Relaxed surfaces of Mg2HgCdSe4 (I-42m)

Miller indices refer to the conventional cell with roughly a = 6.1 Å, c = 12.1 Å. A slab's termination, or an adsorbate's site, needn't be the most stable one. Unless it was free, the lattice is the bulk crystal's, which may come from another functional.

A (110) slab (5 Cd, 5 Hg, 10 Mg and 20 Se atoms), relaxed in r2SCAN+rVV10 with the first 16 atoms held:
40
Lattice="7.346 0 0 -2.3677 6.954 0 0 0 33.6389" pbc="T T F"
Hg 0 0 13.62
Se 2.531 0.838 13.62
Cd 2.489 3.477 13.62
Se 5.001 4.288 13.62
Se 1.213 4.391 15.742
Mg 3.673 0 15.758
Se 6.069 0.914 15.775
Mg -1.184 3.477 15.758
Cd 0 0 17.897
Se 2.512 0.811 17.897
Hg 2.489 3.477 17.897
Se 5.02 4.315 17.897
Mg 3.673 0 20.035
Se 6.069 0.914 20.019
Mg -1.184 3.477 20.035
Se 1.213 4.391 20.051
Se 1.311 4.32 6.941
Se 6.218 0.808 7.014
Mg -0.836 3.211 7.652
Mg 1.669 6.71 7.652
Hg 2.43 3.519 9.171
Cd -2.345 6.938 9.226
Se 2.534 0.825 9.379
Se 5.014 4.29 9.379
Se 6.114 0.882 11.422
Mg -1.165 3.456 11.512
Se 1.245 4.368 11.458
Mg 1.331 6.943 11.512
Cd 2.508 3.463 22.142
Hg -2.332 6.928 22.124
Se 2.562 0.818 22.206
Se 5.03 4.265 22.206
Se 6.061 0.92 24.273
Se 1.233 4.377 24.273
Mg -1.163 3.479 24.402
Mg 1.31 6.934 24.402
Hg 2.904 3.18 25.912
Cd -2.036 6.717 25.914
Se 2.615 0.718 26.6
Se 5.141 4.247 26.6
